Relaxed structures: P4/mmm MnPt(110) on P63/mmc TlInS2(10-10)

4 cells of MnPt(110) on 1 of TlInS2(10-10), with [1-10] along [1-210]; the film is strained by +1.9% and −3.9% in the plane and +1.1% along its normal. The learned potential PET-MAD placed the film on the substrate, for up to three pairs of terminations. DFT then relaxed up to 6 Å on each side of the interface, with the rest of the substrate held and the rest of the film rigid, and the same atoms of each slab alone.

The interface (14 In, 24 Mn, 24 Pt, 28 S and 14 Tl atoms), relaxed in r2SCAN+rVV10:
104
Lattice="3.8422 0 0 0 14.8669 0 0 0 50.4" pbc="T T F"
S 0.013 13.564 6.784
In 1.932 14.531 8.047
Tl 0.007 11.177 8.676
S 3.833 1.319 9.101
Tl 1.92 3.393 10.003
S 1.928 8.637 10.107
S 1.919 13.251 10.265
In 3.841 14.791 11.327
In 0.005 7.572 11.379
Tl 1.924 10.989 12.311
S 1.917 1.417 12.362
S 1.919 5.977 12.395
Tl 0 3.717 13.553
S 0 8.877 13.553
S 0 13.423 13.553
In 1.921 0 14.662
In 1.921 7.434 14.662
S 0 1.444 15.771
S 0 5.99 15.771
Tl 0 11.15 15.771
Tl 1.921 3.717 16.88
S 1.921 8.877 16.88
S 1.921 13.423 16.88
In 0 0 17.989
In 0 7.434 17.989
S 1.921 1.444 19.098
S 1.921 5.99 19.098
Tl 1.921 11.15 19.098
Tl 0 3.717 20.207
S 0 8.877 20.207
S 0 13.423 20.207
In 1.921 0 21.317
In 1.921 7.434 21.317
S 0 1.444 22.426
S 0 5.99 22.426
Tl 0 11.15 22.426
Tl 1.921 3.717 23.535
S 1.921 8.877 23.535
S 1.921 13.423 23.535
In 0 0 24.644
In 0 7.434 24.644
S 1.905 1.53 25.688
S 1.933 5.95 25.73
Tl 1.926 11.185 25.9
S 0.022 8.911 26.873
S 3.829 13.465 26.926
Tl 3.83 3.646 27.162
In 1.882 0.165 27.823
In 1.96 7.431 27.82
S 0.058 6.122 29.061
S 3.782 1.287 29.175
S 2.027 9.24 30.312
Tl 0.159 11.603 30.692
In 0.104 7.629 30.997
Tl 2.264 14.572 31.085
S 2.05 3.687 31.927
Mn 2.05 9.324 32.925
Mn 2.054 5.684 33.315
Mn 2.058 1.77 33.359
Mn 2.053 12.892 33.4
Pt 0.145 14.808 33.437
Pt 0.134 3.708 33.476
Pt 0.132 7.455 33.546
Pt 0.132 11.102 33.478
Mn 0.136 1.818 35.402
Pt 2.055 3.692 35.429
Mn 0.133 5.551 35.431
Mn 0.133 9.27 35.41
Mn 0.134 12.972 35.418
Pt 2.058 14.834 35.431
Pt 2.053 7.413 35.483
Pt 2.055 11.099 35.45
Mn 2.056 1.825 37.443
Pt 0.134 3.679 37.446
Mn 2.056 12.968 37.437
Mn 2.055 5.545 37.45
Pt 0.134 7.401 37.475
Mn 2.055 9.261 37.452
Pt 0.134 11.115 37.468
Pt 0.136 14.835 37.457
Mn 0.135 1.826 39.474
Pt 2.056 3.684 39.474
Mn 0.135 5.542 39.474
Pt 2.056 7.401 39.474
Mn 0.135 9.259 39.474
Pt 2.056 11.117 39.474
Mn 0.135 12.976 39.474
Pt 2.056 14.834 39.474
Mn 2.056 1.826 41.494
Pt 0.135 3.684 41.494
Mn 2.056 5.542 41.494
Pt 0.135 7.401 41.494
Mn 2.056 9.259 41.494
Pt 0.135 11.117 41.494
Mn 2.056 12.976 41.494
Pt 0.135 14.834 41.494
Mn 0.135 1.826 43.514
Pt 2.056 3.684 43.514
Mn 0.135 5.542 43.514
Pt 2.056 7.401 43.514
Mn 0.135 9.259 43.514
Pt 2.056 11.117 43.514
Mn 0.135 12.976 43.514
Pt 2.056 14.834 43.514

The slab of P63/mmc TlInS2(10-10) alone (14 In, 28 S and 14 Tl atoms), relaxed in r2SCAN+rVV10:
56
Lattice="3.8422 0 0 0 14.8669 0 0 0 40.32" pbc="T T F"
S 0.013 13.564 7.287
In 1.932 14.531 8.55
Tl 0.007 11.177 9.18
S 3.833 1.319 9.605
Tl 1.92 3.393 10.507
S 1.928 8.637 10.61
S 1.919 13.251 10.769
In 3.841 14.791 11.831
In 0.005 7.572 11.882
Tl 1.924 10.989 12.814
S 1.917 1.417 12.865
S 1.919 5.977 12.898
Tl 0 3.717 14.056
S 0 8.877 14.056
S 0 13.423 14.056
In 1.921 0 15.165
In 1.921 7.434 15.165
S 0 1.444 16.274
S 0 5.99 16.274
Tl 0 11.15 16.274
Tl 1.921 3.717 17.383
S 1.921 8.877 17.383
S 1.921 13.423 17.383
In 0 0 18.492
In 0 7.434 18.492
S 1.921 1.444 19.602
S 1.921 5.99 19.602
Tl 1.921 11.15 19.602
Tl 0 3.717 20.711
S 0 8.877 20.711
S 0 13.423 20.711
In 1.921 0 21.82
In 1.921 7.434 21.82
S 0 1.444 22.929
S 0 5.99 22.929
Tl 0 11.15 22.929
Tl 1.921 3.717 24.038
S 1.921 8.877 24.038
S 1.921 13.423 24.038
In 0 0 25.147
In 0 7.434 25.147
S 1.921 1.502 26.145
S 1.92 6.025 26.26
Tl 1.92 11.245 26.328
Tl 0 3.631 27.43
S 3.841 13.493 27.439
S 3.84 8.894 27.452
In 1.921 0.268 28.382
In 1.918 7.407 28.483
S 3.838 5.859 29.532
S 0 1.36 29.634
Tl 3.839 10.812 29.774
S 1.918 8.801 30.72
Tl 1.918 3.816 31.08
In 3.836 7.136 31.757
S 1.914 6.162 33.008

The strained slab of P4/mmm MnPt(110) alone (24 Mn and 24 Pt atoms), relaxed in r2SCAN+rVV10:
48
Lattice="3.8422 0 0 0 14.8669 0 0 0 24" pbc="T T F"
Mn 2.063 1.868 6.859
Mn 2.063 5.585 6.859
Mn 2.063 9.301 6.859
Mn 2.063 13.018 6.859
Pt 0.142 0.01 7.045
Pt 0.142 3.726 7.045
Pt 0.142 7.443 7.045
Pt 0.142 11.16 7.045
Pt 2.063 0.01 8.984
Mn 0.141 1.868 8.953
Pt 2.063 3.726 8.984
Mn 0.141 5.585 8.952
Pt 2.063 7.443 8.984
Mn 0.141 9.301 8.953
Pt 2.063 11.16 8.984
Mn 0.141 13.018 8.953
Pt 0.141 0.01 10.991
Mn 2.062 1.868 10.988
Pt 0.141 3.726 10.991
Mn 2.062 5.585 10.988
Pt 0.141 7.443 10.991
Mn 2.062 9.301 10.988
Pt 0.141 11.16 10.991
Mn 2.062 13.018 10.988
Pt 2.062 0.01 13.01
Mn 0.141 1.868 13.01
Pt 2.062 3.726 13.01
Mn 0.141 5.585 13.01
Pt 2.062 7.443 13.01
Mn 0.141 9.302 13.01
Pt 2.062 11.16 13.01
Mn 0.141 13.018 13.01
Pt 0.141 0.01 15.03
Mn 2.062 1.868 15.03
Pt 0.141 3.726 15.03
Mn 2.062 5.585 15.03
Pt 0.141 7.443 15.03
Mn 2.062 9.302 15.03
Pt 0.141 11.16 15.03
Mn 2.062 13.018 15.03
Pt 2.062 0.01 17.049
Mn 0.141 1.868 17.049
Pt 2.062 3.726 17.049
Mn 0.141 5.585 17.049
Pt 2.062 7.443 17.049
Mn 0.141 9.302 17.049
Pt 2.062 11.16 17.049
Mn 0.141 13.018 17.049

The interface (14 In, 24 Mn, 24 Pt, 28 S and 14 Tl atoms), relaxed in r2SCAN+rVV10:
104
Lattice="3.8422 0 0 0 14.8669 0 0 0 50.4" pbc="T T F"
Tl 0.007 11.156 7.455
S 1.927 8.943 8.7
S 1.924 13.358 8.702
In 0.004 7.784 10.002
In 0.003 14.523 10.001
S 1.921 1.264 10.84
S 1.923 6.173 10.839
Tl 1.924 11.152 10.974
Tl 0.008 3.718 11.763
S 0.002 8.958 12.232
S 0 13.342 12.228
In 1.923 0.028 13.211
In 1.923 7.408 13.212
S 0 1.444 14.305
S 0 5.99 14.305
Tl 0 11.15 14.305
Tl 1.921 3.717 15.414
S 1.921 8.877 15.414
S 1.921 13.423 15.414
In 0 0 16.523
In 0 7.434 16.523
S 1.921 1.444 17.632
S 1.921 5.99 17.632
Tl 1.921 11.15 17.632
Tl 0 3.717 18.741
S 0 8.877 18.741
S 0 13.423 18.741
In 1.921 0 19.85
In 1.921 7.434 19.85
S 0 1.444 20.959
S 0 5.99 20.959
Tl 0 11.15 20.959
Tl 1.921 3.717 22.069
S 1.921 8.877 22.069
S 1.921 13.423 22.069
In 0 0 23.178
In 0 7.434 23.178
S 1.921 1.444 24.287
S 1.921 5.99 24.287
Tl 1.921 11.15 24.287
Tl 0 3.717 25.396
S 0 8.877 25.396
S 0 13.423 25.396
In 1.92 7.409 26.526
In 1.92 14.847 26.56
Tl 3.84 11.319 27.494
S 3.841 1.256 27.694
S 3.841 6.173 27.692
Tl 1.921 3.799 28.008
S 1.917 9.162 28.905
S 1.919 13.217 28.921
In 3.84 14.512 30.131
In 3.838 9.665 30.423
Tl 3.841 3.827 30.505
S 1.92 1.501 30.576
S 1.914 6.584 31.449
Mn 1.913 12.253 32.484
Mn 1.914 1.019 32.797
Mn 1.914 8.625 32.849
Pt 3.835 10.414 32.907
Pt 3.835 14.038 32.877
Mn 1.913 4.736 32.973
Pt 3.834 6.677 33.002
Pt 3.834 2.959 33.111
Mn 3.835 12.243 34.84
Mn 3.834 1.038 34.89
Pt 1.913 6.698 34.948
Mn 3.834 8.569 34.91
Pt 1.914 10.411 34.919
Pt 1.914 14.091 34.893
Pt 1.913 2.909 34.999
Mn 3.834 4.814 34.972
Mn 1.913 1.06 36.933
Pt 3.834 6.683 36.946
Mn 1.913 8.551 36.936
Pt 3.834 10.397 36.942
Mn 1.913 12.247 36.914
Pt 3.834 14.08 36.933
Pt 3.834 2.941 36.974
Mn 1.913 4.811 36.953
Mn 3.834 1.092 38.961
Pt 1.913 2.95 38.961
Mn 3.834 4.809 38.961
Pt 1.913 6.667 38.961
Mn 3.834 8.526 38.961
Pt 1.913 10.384 38.961
Mn 3.834 12.242 38.961
Pt 1.913 14.101 38.961
Mn 1.913 1.092 40.98
Pt 3.834 2.95 40.98
Mn 1.913 4.809 40.98
Pt 3.834 6.667 40.98
Mn 1.913 8.526 40.98
Pt 3.834 10.384 40.98
Mn 1.913 12.242 40.98
Pt 3.834 14.101 40.98
Mn 3.834 1.092 43
Pt 1.913 2.95 43
Mn 3.834 4.809 43
Pt 1.913 6.667 43
Mn 3.834 8.526 43
Pt 1.913 10.384 43
Mn 3.834 12.242 43
Pt 1.913 14.101 43

The slab of P63/mmc TlInS2(10-10) alone (14 In, 28 S and 14 Tl atoms), relaxed in r2SCAN+rVV10:
56
Lattice="3.8422 0 0 0 14.8669 0 0 0 38.4" pbc="T T F"
Tl 0.007 11.156 6.806
S 1.927 8.943 8.051
S 1.924 13.358 8.053
In 0.004 7.784 9.353
In 0.003 14.523 9.352
S 1.921 1.264 10.192
S 1.923 6.173 10.191
Tl 1.924 11.152 10.325
Tl 0.008 3.718 11.114
S 0.002 8.958 11.583
S 0 13.342 11.579
In 1.923 0.028 12.562
In 1.923 7.408 12.563
S 0 1.444 13.656
S 0 5.99 13.656
Tl 0 11.15 13.656
Tl 1.921 3.717 14.765
S 1.921 8.877 14.765
S 1.921 13.423 14.765
In 0 0 15.874
In 0 7.434 15.874
S 1.921 1.444 16.983
S 1.921 5.99 16.983
Tl 1.921 11.15 16.983
Tl 0 3.717 18.093
S 0 8.877 18.093
S 0 13.423 18.093
In 1.921 0 19.202
In 1.921 7.434 19.202
S 0 1.444 20.311
S 0 5.99 20.311
Tl 0 11.15 20.311
Tl 1.921 3.717 21.42
S 1.921 8.877 21.42
S 1.921 13.423 21.42
In 0 0 22.529
In 0 7.434 22.529
S 1.921 1.444 23.638
S 1.921 5.99 23.638
Tl 1.921 11.15 23.638
Tl 0 3.717 24.747
S 0 8.877 24.747
S 0 13.423 24.747
In 1.921 7.465 25.841
In 1.921 14.836 25.841
S 3.841 1.517 26.833
S 3.841 5.917 26.832
Tl 0.001 11.153 27.254
Tl 1.921 3.719 28.049
S 1.92 8.736 28.212
S 1.92 13.569 28.212
In 3.84 0.319 29.059
In 3.84 7.117 29.056
S 1.918 1.486 30.351
S 1.917 5.952 30.351
Tl 0.011 3.72 31.509
